Relaxed structures from a DFT study of an adatom of S on free-standing monolayer WS2 (2H) under 2% biaxial tension

They can include metastable forms and reference structures, such as a clean host or a free molecule. Learned potentials proposed many of the starting structures, and made any amorphous part.

A slab (S73W36, charge +2), relaxed in r2SCAN+rVV10:
109
Lattice="19.4003 0 0 -9.7001 16.8011 0 0 0 19" pbc="T T F"
S -0.011 1.889 7.023
S 3.232 1.889 7.023
S 6.462 1.871 7.042
S 9.694 1.87 7.045
S 12.926 1.87 7.045
S 16.158 1.871 7.041
S -1.625 4.677 7.042
S 1.61 4.675 7.044
S 4.845 4.676 7.043
S 8.077 4.671 7.045
S 11.31 4.67 7.046
S 14.543 4.671 7.045
S -3.239 7.471 7.047
S -0.006 7.472 7.048
S 3.227 7.472 7.048
S 6.459 7.471 7.047
S 9.693 7.47 7.045
S 12.928 7.47 7.045
S -4.852 10.266 7.043
S -1.622 10.27 7.049
S 4.842 10.27 7.048
S 8.073 10.266 7.043
S 11.311 10.268 7.042
S -6.459 13.057 7.024
S -3.236 13.068 7.045
S -0.005 13.07 7.049
S 3.225 13.07 7.048
S 6.456 13.068 7.044
S 9.68 13.057 7.023
S -4.837 15.865 7.024
S -1.617 15.869 7.043
S 1.61 15.87 7.047
S 4.837 15.869 7.042
S 8.058 15.865 7.022
S 1.61 10.271 7.051
S -8.09 15.871 7.062
W 3.262 0.023 8.553
W 6.463 -0.001 8.577
W 9.694 0.003 8.584
W 12.927 0.004 8.584
W 16.157 -0.001 8.576
W 19.359 0.023 8.552
W -1.621 2.808 8.576
W 1.61 2.799 8.573
W 4.842 2.808 8.577
W 8.078 2.804 8.582
W 11.31 2.803 8.583
W 14.543 2.804 8.581
W -0.008 5.604 8.583
W 3.228 5.604 8.584
W 6.46 5.604 8.584
W 9.694 5.604 8.584
W 12.927 5.604 8.583
W 16.16 5.604 8.584
W -1.623 8.404 8.587
W 1.61 8.403 8.588
W 4.843 8.404 8.587
W 8.077 8.404 8.584
W 11.31 8.403 8.582
W 14.544 8.404 8.584
W -6.469 11.204 8.577
W -3.24 11.202 8.585
W -0.007 11.204 8.588
W 3.227 11.204 8.588
W 6.46 11.202 8.584
W 9.689 11.203 8.577
W -4.86 14.006 8.574
W -1.622 14.005 8.585
W 1.61 14.004 8.587
W 4.842 14.005 8.583
W 8.08 14.006 8.573
W 11.31 13.963 8.553
S -0.009 1.864 10.111
S 3.228 1.864 10.111
S 6.458 1.869 10.115
S 9.693 1.871 10.121
S 12.928 1.871 10.121
S 16.162 1.869 10.114
S -1.623 4.669 10.12
S 1.61 4.663 10.117
S 4.843 4.669 10.121
S 8.077 4.669 10.121
S 11.31 4.67 10.121
S 14.543 4.669 10.121
S -3.241 7.47 10.123
S -0.007 7.468 10.124
S 3.227 7.469 10.124
S 6.461 7.47 10.123
S 9.694 7.471 10.121
S 12.926 7.471 10.121
S -4.858 10.271 10.121
S -1.625 10.271 10.125
S 1.61 10.27 10.126
S 4.845 10.271 10.124
S 8.078 10.271 10.121
S 11.31 10.273 10.115
S -6.48 13.072 10.112
S -3.246 13.074 10.118
S -0.008 13.072 10.125
S 3.228 13.072 10.124
S 6.467 13.075 10.117
S 9.7 13.072 10.111
S -8.09 15.871 10.055
S -4.861 15.876 10.112
S -1.624 15.872 10.121
S 1.61 15.872 10.123
S 4.845 15.872 10.12
S 8.081 15.876 10.111
S -8.092 15.872 11.978

A slab (S73W36, charge +2), relaxed in r2SCAN+rVV10:
109
Lattice="19.4003 0 0 -9.7001 16.8011 0 0 0 19" pbc="T T F"
S 9.678 1.874 7.417
S 12.914 1.872 7.402
S 16.156 1.871 7.442
S -1.61 4.686 7.441
S 11.292 4.681 7.413
S 14.535 4.681 7.402
S -3.226 7.475 7.41
S 0.023 7.455 7.45
S 12.915 7.482 7.419
S -4.84 10.264 7.429
S -1.597 10.26 7.426
S 1.642 10.254 7.449
S 0.017 13.054 7.424
S 3.259 13.055 7.449
S -1.606 15.858 7.427
S 1.616 15.856 7.409
S 4.839 15.851 7.441
S 6.435 1.875 7.485
S 1.625 4.619 7.533
S 4.834 4.644 7.509
S 8.06 4.675 7.453
S 3.246 7.448 7.482
S 6.465 7.469 7.482
S 9.681 7.484 7.454
S 4.876 10.269 7.484
S 8.096 10.293 7.511
S 11.293 10.289 7.487
S -6.467 13.075 7.545
S -3.23 13.064 7.459
S 6.517 13.085 7.534
S -4.855 15.859 7.545
S -0.004 1.84 7.599
S 3.211 1.812 7.605
S 9.736 13.112 7.608
S 8.106 15.882 7.604
S -8.135 15.891 7.905
W 11.303 2.807 8.945
W 14.516 2.819 8.947
W 12.919 5.607 8.946
W 9.714 0 8.952
W 12.909 0.006 8.951
W 16.087 0.016 9.01
W 8.085 2.804 8.987
W 17.725 2.859 9.009
W -0.007 5.611 9.01
W 3.235 5.6 9.045
W 6.465 5.598 9.019
W 9.693 5.604 8.977
W 16.148 5.618 8.951
W -4.845 8.39 8.954
W -1.61 8.397 8.965
W 1.624 8.397 8.999
W 4.853 8.4 9.021
W 8.083 8.402 9.021
W 11.313 8.395 8.989
W -6.434 11.151 9.01
W -3.209 11.179 8.974
W 0.016 11.193 8.971
W 3.241 11.198 9
W 6.471 11.199 9.048
W -1.585 13.989 8.973
W 1.625 13.996 8.964
W 4.839 14.003 9.012
W -3.171 16.794 9.006
W 1.598 2.795 9.132
W 4.848 2.795 9.075
W 9.703 11.203 9.078
W -4.798 13.972 9.054
W 8.077 14.018 9.138
W -8.006 13.896 9.211
W -6.343 16.778 9.204
W 19.239 0.095 9.285
S 9.716 1.865 10.499
S 12.906 1.88 10.486
S 16.082 1.913 10.526
S -1.672 4.729 10.529
S 8.1 4.664 10.533
S 11.317 4.665 10.494
S 14.524 4.682 10.486
S -3.238 7.468 10.496
S -0.01 7.483 10.531
S 9.71 7.452 10.535
S 12.942 7.453 10.501
S -4.804 10.214 10.519
S -1.597 10.253 10.509
S 1.616 10.269 10.528
S -3.159 13.025 10.538
S 0.024 13.058 10.509
S 3.216 13.069 10.532
S -1.545 15.853 10.518
S 1.614 15.87 10.496
S 4.768 15.883 10.533
S 6.516 1.863 10.559
S -0.145 2.065 10.645
S 1.601 4.712 10.594
S 4.864 4.681 10.584
S 3.23 7.481 10.561
S 6.47 7.464 10.558
S 8.077 10.245 10.588
S 11.343 10.223 10.563
S 4.837 10.264 10.562
S -6.334 12.896 10.622
S 6.419 13.057 10.601
S -4.631 15.837 10.62
S 3.258 1.883 10.669
S 9.695 13.032 10.677
S 7.836 15.894 10.653
S -7.365 15.462 11.024
S -9.01 16.42 11.598

A slab (S73W36, charge +2, net moment 2 μB), relaxed in r2SCAN+rVV10:
109
Lattice="19.4003 0 0 -9.7001 16.8011 0 0 0 19" pbc="T T F"
S 6.434 1.876 7.534
S 9.676 1.877 7.468
S 12.912 1.875 7.451
S 16.153 1.875 7.482
S -1.613 4.68 7.489
S 8.06 4.675 7.501
S 11.29 4.682 7.462
S 14.533 4.682 7.452
S 3.244 7.447 7.526
S -3.23 7.474 7.459
S 0.018 7.454 7.496
S 6.464 7.469 7.527
S 9.681 7.484 7.501
S 12.913 7.483 7.469
S -4.846 10.268 7.48
S -1.604 10.262 7.474
S 1.637 10.255 7.494
S 4.873 10.268 7.526
S 11.292 10.291 7.535
S -3.237 13.069 7.508
S 0.011 13.059 7.473
S 3.254 13.058 7.495
S -1.616 15.864 7.48
S 1.612 15.861 7.459
S 4.84 15.858 7.488
S -0.003 1.849 7.621
S 1.625 4.619 7.575
S 4.835 4.643 7.554
S 8.096 10.293 7.554
S -6.48 13.082 7.6
S 6.512 13.083 7.575
S -4.869 15.871 7.599
S 8.096 15.878 7.621
S 3.216 1.805 7.652
S 9.745 13.113 7.653
S -8.128 15.894 7.898
W 9.709 0.003 9.005
W 12.909 0.009 9.001
W 8.084 2.806 9.039
W 11.302 2.81 8.997
W 14.516 2.82 8.998
W 9.691 5.606 9.027
W 12.917 5.608 8.997
W 16.147 5.616 9.002
W -1.613 8.396 9.014
W 1.621 8.397 9.045
W 11.312 8.397 9.04
W 14.552 8.391 9.005
W -3.214 11.183 9.025
W 0.011 11.194 9.019
W 3.239 11.198 9.045
W -1.592 13.992 9.024
W 1.622 14 9.013
W 6.52 0 9.062
W 16.095 0.028 9.055
W 4.849 2.798 9.124
W 17.724 2.847 9.055
W -0.008 5.609 9.057
W 3.235 5.599 9.091
W 6.465 5.599 9.067
W 4.851 8.4 9.066
W 8.083 8.403 9.068
W -6.44 11.155 9.063
W 6.469 11.2 9.091
W 9.702 11.203 9.125
W -4.806 13.975 9.105
W 4.838 14.004 9.057
W 1.608 2.79 9.171
W 8.087 14.013 9.17
W 19.242 0.09 9.282
W -8.01 13.934 9.256
W -6.372 16.772 9.256
S 12.905 1.882 10.538
S 11.315 4.668 10.547
S 14.522 4.683 10.538
S -3.24 7.468 10.548
S 1.612 15.873 10.547
S 6.514 1.868 10.615
S 9.714 1.868 10.553
S 16.083 1.915 10.578
S -1.67 4.721 10.576
S 1.602 4.708 10.64
S 4.863 4.684 10.635
S 8.098 4.667 10.585
S -0.011 7.481 10.579
S 3.228 7.481 10.608
S 6.468 7.466 10.606
S 9.707 7.454 10.586
S 12.939 7.454 10.553
S -4.808 10.217 10.572
S 8.075 10.248 10.635
S 11.339 10.226 10.616
S -1.6 10.254 10.559
S 1.613 10.269 10.575
S 4.836 10.265 10.608
S -3.165 13.028 10.592
S 0.02 13.06 10.559
S 3.215 13.07 10.578
S 6.423 13.059 10.639
S -1.552 15.856 10.571
S 4.776 15.887 10.576
S 3.259 1.885 10.721
S -0.129 2.056 10.685
S -6.337 12.904 10.672
S 9.697 13.038 10.721
S -4.643 15.837 10.672
S 7.853 15.884 10.685
S -7.341 15.442 11.144
S -9.031 16.411 11.549

A slab (S73W36, charge +2, net moment 2 μB), relaxed in r2SCAN+rVV10:
109
Lattice="19.4003 0 0 -9.7001 16.8011 0 0 0 19" pbc="T T F"
S -0.01 1.884 7.016
S 3.242 1.882 7.017
S 6.47 1.866 7.035
S 9.699 1.867 7.036
S 12.933 1.867 7.036
S 16.161 1.866 7.034
S -1.618 4.672 7.034
S 1.616 4.665 7.037
S 4.851 4.672 7.034
S 8.086 4.668 7.035
S 11.316 4.664 7.034
S 14.547 4.669 7.034
S -3.235 7.465 7.035
S -0.002 7.47 7.036
S 3.235 7.469 7.036
S 6.466 7.466 7.036
S 9.697 7.466 7.035
S 12.935 7.465 7.034
S -4.85 10.265 7.034
S -1.615 10.268 7.038
S 1.616 10.266 7.039
S 4.848 10.269 7.038
S 8.083 10.265 7.034
S 11.316 10.261 7.03
S -6.45 13.056 7.02
S -3.232 13.065 7.038
S -0.002 13.07 7.039
S 3.235 13.069 7.04
S 6.464 13.065 7.037
S 9.683 13.058 7.022
S -4.841 15.868 7.024
S -1.611 15.869 7.036
S 1.616 15.865 7.037
S 4.844 15.869 7.035
S 8.073 15.866 7.025
S -8.085 15.864 7.067
W 3.266 0.031 8.56
W 9.703 0.001 8.578
W 12.929 0 8.578
W 19.367 0.034 8.56
W 1.616 2.788 8.569
W 4.851 2.803 8.573
W 8.084 2.803 8.576
W 11.316 2.799 8.577
W 14.549 2.804 8.575
W 17.78 2.802 8.572
W -0.001 5.604 8.575
W 3.234 5.603 8.576
W 6.467 5.599 8.576
W 9.703 5.6 8.576
W 12.929 5.599 8.576
W 16.166 5.599 8.576
W -4.85 8.401 8.576
W -1.621 8.4 8.578
W 1.617 8.398 8.578
W 4.852 8.401 8.578
W 8.081 8.4 8.576
W 11.317 8.396 8.574
W -3.233 11.197 8.578
W 0.001 11.202 8.579
W 3.231 11.202 8.58
W 6.467 11.198 8.578
W 9.701 11.198 8.572
W 12.931 11.198 8.572
W 11.319 13.948 8.559
W -4.851 14.002 8.575
W -1.619 14.005 8.579
W 1.616 14 8.58
W 4.852 14.005 8.579
W 8.081 14.001 8.577
W -3.232 16.796 8.574
W 6.464 16.797 8.574
S -0.006 1.871 10.117
S 3.238 1.87 10.116
S 6.467 1.866 10.114
S 9.699 1.869 10.118
S 12.934 1.868 10.117
S 16.164 1.866 10.114
S -1.617 4.668 10.115
S 1.616 4.657 10.111
S 4.849 4.669 10.116
S 8.086 4.668 10.117
S 11.316 4.665 10.118
S 14.547 4.668 10.117
S -3.236 7.465 10.118
S -0.002 7.467 10.119
S 3.235 7.467 10.119
S 6.467 7.465 10.118
S 9.699 7.467 10.116
S 12.934 7.466 10.116
S -4.854 10.267 10.116
S -1.616 10.268 10.119
S 1.616 10.264 10.12
S 4.849 10.269 10.12
S 8.087 10.266 10.117
S 11.316 10.262 10.115
S -6.464 13.061 10.118
S -3.238 13.066 10.118
S -0.003 13.07 10.12
S 3.236 13.069 10.12
S 6.468 13.066 10.119
S 9.698 13.062 10.117
S -8.089 15.841 10.052
S -4.852 15.874 10.116
S -1.614 15.87 10.119
S 1.616 15.867 10.121
S 4.847 15.871 10.119
S 8.084 15.873 10.116
S -8.093 15.831 11.984

A slab (S73W36, charge +1, net moment 1 μB), relaxed in r2SCAN+rVV10:
109
Lattice="19.4003 0 0 -9.7001 16.8011 0 0 0 19" pbc="T T F"
S 0.004 1.884 7.021
S 3.235 1.867 7.038
S 6.468 1.866 7.041
S 9.699 1.866 7.041
S 12.931 1.867 7.038
S 16.163 1.885 7.021
S -1.617 4.671 7.041
S 1.618 4.672 7.039
S 4.85 4.667 7.041
S 8.083 4.666 7.042
S 11.316 4.667 7.041
S 14.549 4.672 7.039
S -3.233 7.468 7.044
S -0.001 7.468 7.044
S 3.232 7.467 7.043
S 6.466 7.466 7.041
S 9.701 7.466 7.041
S 12.934 7.467 7.043
S -4.849 10.266 7.044
S -1.617 10.267 7.046
S 1.615 10.266 7.044
S 4.846 10.262 7.039
S 8.083 10.265 7.038
S 11.321 10.263 7.039
S -6.463 13.065 7.041
S -3.232 13.066 7.044
S -0.002 13.066 7.044
S 3.229 13.065 7.041
S 6.453 13.054 7.02
S 9.714 13.054 7.021
S -8.066 15.862 7.021
S -4.844 15.866 7.039
S -1.617 15.866 7.043
S 1.611 15.865 7.039
S 4.832 15.862 7.02
S 8.083 15.867 7.058
W 0.035 0.019 8.554
W 6.467 0 8.582
W 9.7 0 8.581
W 16.132 0.019 8.554
W 1.614 2.804 8.575
W 4.851 2.8 8.58
W 8.083 2.8 8.581
W 11.316 2.8 8.579
W 14.552 2.804 8.575
W 17.783 2.796 8.573
W -3.235 5.601 8.582
W 0.001 5.601 8.582
W 3.234 5.6 8.582
W 6.467 5.6 8.581
W 9.7 5.6 8.581
W 12.933 5.6 8.582
W -4.85 8.4 8.585
W -1.617 8.4 8.585
W 1.616 8.4 8.584
W 4.85 8.4 8.582
W 8.083 8.399 8.58
W 11.317 8.4 8.582
W -6.467 11.199 8.582
W -3.234 11.2 8.585
W 0 11.2 8.585
W 3.233 11.199 8.581
W 6.462 11.2 8.575
W 9.705 11.2 8.575
W -4.849 14.001 8.582
W -1.617 14 8.584
W 1.615 14.001 8.581
W 4.853 14.002 8.572
W 8.083 13.961 8.554
W 11.314 14.002 8.573
W -6.464 16.797 8.575
W 3.23 16.797 8.575
S 0.002 1.862 10.113
S 3.231 1.865 10.115
S 6.466 1.867 10.121
S 9.701 1.867 10.121
S 12.935 1.865 10.115
S 16.164 1.862 10.112
S -1.617 4.66 10.117
S 1.617 4.665 10.12
S 4.85 4.665 10.121
S 8.083 4.666 10.121
S 11.317 4.665 10.121
S 14.55 4.665 10.12
S -3.234 7.465 10.124
S 0 7.465 10.124
S 3.234 7.466 10.122
S 6.467 7.467 10.121
S 9.699 7.467 10.121
S 12.932 7.466 10.122
S -4.851 10.267 10.124
S -1.617 10.267 10.125
S 1.618 10.267 10.124
S 4.851 10.267 10.12
S 8.083 10.269 10.115
S 11.316 10.267 10.121
S -6.472 13.07 10.117
S -3.235 13.068 10.124
S 0.001 13.068 10.124
S 3.239 13.07 10.117
S 6.471 13.067 10.112
S 9.695 13.068 10.112
S -8.086 15.871 10.113
S -4.851 15.868 10.12
S -1.617 15.868 10.122
S 1.617 15.868 10.12
S 4.853 15.871 10.112
S 8.083 15.867 10.052
S 8.084 15.868 11.98

A slab (S73W36), relaxed in r2SCAN+rVV10:
109
Lattice="19.4003 0 0 -9.7001 16.8011 0 0 0 19" pbc="T T F"
S 3.25 1.861 7.017
S 6.473 1.865 7.032
S 9.7 1.865 7.035
S 12.928 1.865 7.032
S 16.151 1.861 7.017
S -1.62 4.683 7.017
S 1.621 4.683 7.017
S 4.852 4.668 7.032
S 8.085 4.667 7.033
S 11.316 4.667 7.033
S 14.549 4.668 7.032
S -3.234 7.473 7.032
S 0 7.471 7.034
S 3.235 7.472 7.032
S 6.468 7.468 7.033
S 9.7 7.467 7.034
S 12.933 7.468 7.033
S -4.849 10.268 7.035
S -1.616 10.269 7.036
S 1.617 10.269 7.036
S 4.849 10.268 7.035
S 8.083 10.266 7.033
S 11.318 10.266 7.033
S -6.462 13.063 7.032
S -3.231 13.067 7.036
S 0 13.067 7.038
S 3.232 13.067 7.036
S 6.463 13.063 7.032
S 9.701 13.066 7.032
S -8.07 15.856 7.017
S -4.847 15.866 7.035
S -1.615 15.866 7.036
S 1.616 15.866 7.036
S 4.847 15.866 7.034
S 8.071 15.856 7.017
S 0 1.866 7.053
W 3.231 0.001 8.57
W 6.469 0 8.576
W 9.7 -0.001 8.578
W 12.932 0 8.576
W 16.169 0.001 8.57
W 1.651 2.819 8.554
W 4.853 2.796 8.571
W 8.084 2.8 8.576
W 11.316 2.8 8.576
W 14.548 2.796 8.571
W 17.75 2.82 8.554
W -3.231 5.605 8.571
W 0 5.597 8.569
W 3.232 5.605 8.571
W 6.468 5.601 8.574
W 9.701 5.6 8.575
W 12.933 5.601 8.574
W -4.85 8.401 8.576
W -1.618 8.402 8.576
W 1.618 8.402 8.576
W 4.851 8.401 8.576
W 8.084 8.4 8.575
W 11.317 8.4 8.575
W -6.466 11.2 8.576
W -3.232 11.201 8.578
W 0 11.2 8.579
W 3.233 11.201 8.578
W 6.467 11.2 8.576
W 9.7 11.199 8.574
W -8.078 14 8.571
W -4.849 13.999 8.576
W -1.616 14.001 8.579
W 1.617 14.001 8.579
W 4.85 13.999 8.576
W 8.079 14 8.571
W 9.7 16.762 8.554
S 0 1.866 10.05
S 3.233 1.87 10.112
S 6.468 1.867 10.117
S 9.701 1.867 10.119
S 12.933 1.867 10.117
S 16.168 1.87 10.111
S -1.619 4.665 10.111
S 1.62 4.665 10.111
S 4.849 4.666 10.112
S 8.083 4.667 10.117
S 11.318 4.667 10.117
S 14.552 4.666 10.112
S -3.234 7.467 10.117
S 0 7.463 10.115
S 3.234 7.467 10.117
S 6.467 7.466 10.117
S 9.701 7.467 10.117
S 12.934 7.466 10.117
S -4.85 10.267 10.119
S -1.616 10.266 10.12
S 1.617 10.266 10.12
S 4.851 10.267 10.119
S 8.085 10.267 10.117
S 11.316 10.267 10.117
S -6.466 13.067 10.117
S -3.234 13.068 10.12
S 0 13.067 10.121
S 3.234 13.068 10.12
S 6.467 13.067 10.117
S 9.701 13.069 10.112
S -8.087 15.866 10.112
S -4.853 15.869 10.115
S -1.617 15.868 10.12
S 1.618 15.868 10.12
S 4.854 15.869 10.115
S 8.087 15.866 10.112
S 0 1.867 11.983

A slab (S73W36), relaxed in r2SCAN+rVV10:
109
Lattice="19.4003 0 0 -9.7001 16.8011 0 0 0 19" pbc="T T F"
S 9.674 1.878 7.412
S 12.911 1.874 7.397
S 16.154 1.874 7.437
S -1.611 4.687 7.436
S 8.056 4.678 7.448
S 11.288 4.684 7.408
S 14.533 4.684 7.397
S -3.228 7.477 7.404
S 0.02 7.455 7.443
S 9.677 7.487 7.448
S 12.911 7.485 7.412
S -4.842 10.268 7.422
S -1.6 10.263 7.418
S 1.638 10.255 7.442
S 0.012 13.056 7.418
S 3.255 13.057 7.443
S -1.613 15.861 7.422
S 1.611 15.859 7.404
S 4.836 15.853 7.436
S 6.43 1.879 7.48
S 1.622 4.615 7.529
S 4.829 4.646 7.504
S 3.242 7.448 7.476
S 6.461 7.471 7.475
S 4.872 10.27 7.476
S 8.091 10.296 7.504
S 11.288 10.294 7.48
S -6.47 13.081 7.536
S -3.235 13.069 7.453
S 6.515 13.089 7.529
S -4.862 15.864 7.536
S -0.004 1.839 7.597
S 3.206 1.814 7.604
S 9.732 13.118 7.604
S 8.106 15.886 7.597
S -8.139 15.9 7.892
W 9.708 0.002 8.95
W 12.906 0.008 8.949
W 11.299 2.81 8.943
W 14.514 2.821 8.945
W 12.917 5.611 8.943
W 16.147 5.621 8.948
W -4.848 8.393 8.95
W 16.085 0.019 9.007
W 8.081 2.807 8.985
W 17.726 2.863 9.007
W -0.01 5.612 9.009
W 3.231 5.601 9.044
W 6.461 5.602 9.017
W 9.688 5.608 8.975
W -1.612 8.399 8.961
W 1.62 8.399 8.996
W 4.849 8.402 9.018
W 8.079 8.405 9.017
W 11.31 8.4 8.985
W -6.436 11.156 9.004
W -3.211 11.183 8.97
W 0.012 11.194 8.967
W 3.237 11.199 8.996
W 6.465 11.203 9.044
W -1.59 13.991 8.97
W 1.621 13.998 8.961
W 4.835 14.005 9.009
W -3.178 16.797 9.004
W 1.597 2.799 9.137
W 4.845 2.8 9.074
W 9.698 11.206 9.074
W -4.803 13.974 9.052
W 8.075 14.02 9.137
W -8.006 13.901 9.206
W -6.342 16.784 9.206
W 19.23 0.099 9.291
S 9.711 1.868 10.499
S 12.903 1.883 10.485
S 16.082 1.916 10.526
S -1.673 4.733 10.531
S 8.096 4.668 10.534
S 11.314 4.669 10.493
S 14.522 4.686 10.485
S -3.241 7.472 10.495
S -0.013 7.486 10.531
S 9.706 7.457 10.534
S 12.939 7.458 10.499
S -4.807 10.218 10.517
S -1.6 10.255 10.508
S 1.612 10.27 10.528
S -3.164 13.028 10.538
S 0.019 13.059 10.508
S 3.211 13.07 10.531
S -1.552 15.856 10.517
S 1.609 15.872 10.495
S 4.766 15.885 10.531
S 6.511 1.867 10.56
S 1.598 4.717 10.602
S 4.861 4.686 10.588
S 3.226 7.483 10.562
S 6.466 7.468 10.559
S 8.073 10.249 10.588
S 11.339 10.229 10.56
S 4.833 10.266 10.562
S -6.336 12.899 10.621
S 6.414 13.059 10.602
S -4.638 15.84 10.621
S 3.257 1.889 10.678
S -0.15 2.071 10.652
S 9.693 13.036 10.679
S 7.833 15.896 10.652
S -7.366 15.454 11.018
S -9.012 16.407 11.603

A slab (S73W36), relaxed in HSE06:
109
Lattice="19.3326 0 0 -9.6663 16.7425 0 0 0 19" pbc="T T F"
S 3.237 1.855 7.018
S 6.449 1.858 7.03
S 9.667 1.859 7.032
S 12.884 1.859 7.029
S 16.096 1.856 7.018
S -1.614 4.666 7.018
S 1.614 4.665 7.018
S 4.834 4.651 7.03
S 8.056 4.65 7.03
S 11.277 4.651 7.03
S 14.499 4.651 7.03
S -3.223 7.446 7.03
S 0 7.444 7.032
S 3.223 7.445 7.03
S 6.444 7.441 7.03
S 9.666 7.441 7.03
S 12.888 7.442 7.03
S -4.832 10.232 7.032
S -1.61 10.233 7.032
S 1.611 10.233 7.032
S 4.832 10.232 7.032
S 8.055 10.231 7.03
S 11.277 10.231 7.03
S -6.44 13.019 7.03
S -3.22 13.021 7.032
S 0 13.022 7.034
S 3.221 13.021 7.032
S 6.441 13.019 7.03
S 9.667 13.021 7.03
S -8.044 15.802 7.019
S -4.831 15.811 7.033
S -1.61 15.811 7.032
S 1.611 15.811 7.032
S 4.831 15.811 7.032
S 8.044 15.802 7.018
S 0 1.86 7.055
W 3.22 0.001 8.565
W 6.447 0 8.569
W 9.667 -0.001 8.569
W 12.887 0 8.568
W 16.113 0.001 8.564
W 1.643 2.808 8.553
W 4.837 2.786 8.565
W 8.056 2.791 8.568
W 11.277 2.791 8.567
W 14.496 2.786 8.564
W 17.69 2.809 8.553
W -3.22 5.586 8.564
W 0 5.578 8.564
W 3.22 5.585 8.565
W 6.445 5.581 8.566
W 9.666 5.581 8.567
W 12.887 5.581 8.566
W -4.834 8.372 8.568
W -1.612 8.373 8.568
W 1.612 8.373 8.568
W 4.834 8.371 8.568
W 8.055 8.371 8.567
W 11.277 8.371 8.567
W -6.444 11.161 8.568
W -3.221 11.162 8.57
W 0 11.162 8.57
W 3.222 11.162 8.57
W 6.444 11.161 8.568
W 9.666 11.161 8.566
W -4.832 13.95 8.568
W -8.05 13.951 8.565
W -1.611 13.952 8.57
W 1.611 13.952 8.57
W 4.833 13.95 8.569
W 8.05 13.952 8.565
W 9.666 16.706 8.553
S 0 1.86 10.047
S 3.225 1.863 10.102
S 6.446 1.86 10.105
S 9.667 1.861 10.105
S 12.887 1.861 10.105
S 16.109 1.863 10.102
S -1.615 4.651 10.102
S 1.615 4.651 10.102
S 4.833 4.65 10.101
S 8.055 4.651 10.104
S 11.278 4.651 10.104
S 14.5 4.651 10.1
S -3.223 7.442 10.105
S 0 7.438 10.103
S 3.223 7.442 10.105
S 6.445 7.44 10.104
S 9.666 7.441 10.104
S 12.888 7.441 10.104
S -4.834 10.231 10.105
S -1.611 10.231 10.107
S 1.611 10.231 10.107
S 4.834 10.231 10.105
S 8.056 10.231 10.104
S 11.276 10.231 10.104
S -6.443 13.02 10.105
S -3.222 13.022 10.107
S 0 13.022 10.107
S 3.222 13.022 10.107
S 6.444 13.02 10.105
S 9.666 13.022 10.101
S -8.057 15.809 10.102
S -4.835 15.813 10.103
S -1.611 15.812 10.107
S 1.612 15.812 10.107
S 4.836 15.814 10.103
S 8.057 15.809 10.102
S 0 1.861 11.982

A slab (S73W36, charge -1, net moment 1 μB), relaxed in r2SCAN+rVV10:
109
Lattice="19.4003 0 0 -9.7001 16.8011 0 0 0 19" pbc="T T F"
S 9.673 1.878 7.42
S 12.909 1.875 7.404
S 16.151 1.873 7.445
S -1.612 4.688 7.445
S 11.287 4.685 7.414
S 14.532 4.685 7.404
S -3.229 7.478 7.41
S 12.909 7.487 7.419
S -4.841 10.269 7.429
S -1.599 10.262 7.425
S 1.64 10.254 7.449
S 0.014 13.055 7.425
S -1.61 15.859 7.428
S 1.611 15.857 7.408
S 4.834 15.852 7.442
S 6.43 1.876 7.489
S 1.622 4.616 7.537
S 4.83 4.645 7.514
S 8.054 4.678 7.456
S 3.243 7.448 7.485
S 0.021 7.455 7.451
S 6.461 7.471 7.484
S 9.677 7.488 7.456
S 4.873 10.271 7.484
S 8.092 10.298 7.513
S 11.288 10.295 7.489
S -6.468 13.081 7.548
S -3.233 13.067 7.461
S 3.256 13.056 7.451
S 6.516 13.089 7.539
S -4.856 15.861 7.546
S -0.009 1.841 7.608
S 3.203 1.813 7.618
S 9.734 13.122 7.617
S 8.1 15.886 7.606
S -8.14 15.903 7.926
W 11.299 2.811 8.947
W 14.512 2.823 8.95
W 12.916 5.612 8.947
W 9.71 0 8.953
W 12.903 0.006 8.952
W 16.078 0.019 9.013
W 8.08 2.808 8.991
W 17.721 2.863 9.014
W -0.009 5.613 9.015
W 6.461 5.603 9.023
W 9.687 5.608 8.98
W 16.145 5.623 8.953
W -1.612 8.4 8.966
W 1.621 8.4 9.001
W 4.85 8.403 9.023
W 8.08 8.407 9.023
W 11.309 8.401 8.991
W 14.552 8.394 8.954
W -6.434 11.154 9.011
W -3.209 11.181 8.975
W 0.013 11.192 8.971
W 3.238 11.198 9.001
W -1.587 13.991 8.975
W 1.621 13.998 8.965
W 4.834 14.005 9.014
W -3.172 16.793 9.01
W 1.591 2.804 9.145
W 4.845 2.799 9.081
W 3.229 5.601 9.05
W 6.465 11.202 9.051
W 9.698 11.206 9.082
W -4.8 13.974 9.06
W 8.074 14.023 9.146
W -8.002 13.894 9.219
W -6.323 16.783 9.217
W 19.212 0.103 9.302
S 9.712 1.867 10.5
S 12.901 1.882 10.486
S 16.077 1.916 10.529
S -1.676 4.735 10.533
S 8.095 4.668 10.537
S 11.314 4.669 10.495
S 14.521 4.688 10.487
S -3.241 7.472 10.497
S -0.012 7.487 10.534
S 9.706 7.457 10.537
S 12.938 7.458 10.502
S -4.804 10.217 10.519
S -1.598 10.254 10.511
S 1.613 10.27 10.531
S -3.159 13.024 10.541
S 0.022 13.058 10.51
S 3.211 13.07 10.533
S -1.547 15.854 10.52
S 1.609 15.871 10.497
S 4.761 15.885 10.534
S 6.513 1.864 10.563
S 1.597 4.72 10.607
S 4.861 4.686 10.59
S 3.226 7.485 10.565
S 6.467 7.468 10.562
S 8.072 10.25 10.593
S 11.34 10.229 10.565
S 4.833 10.266 10.566
S -6.331 12.894 10.63
S 6.413 13.058 10.606
S -4.627 15.835 10.629
S 3.254 1.891 10.682
S -0.154 2.077 10.657
S 9.692 13.037 10.686
S 7.821 15.896 10.659
S -7.358 15.453 11.025
S -9.011 16.406 11.596
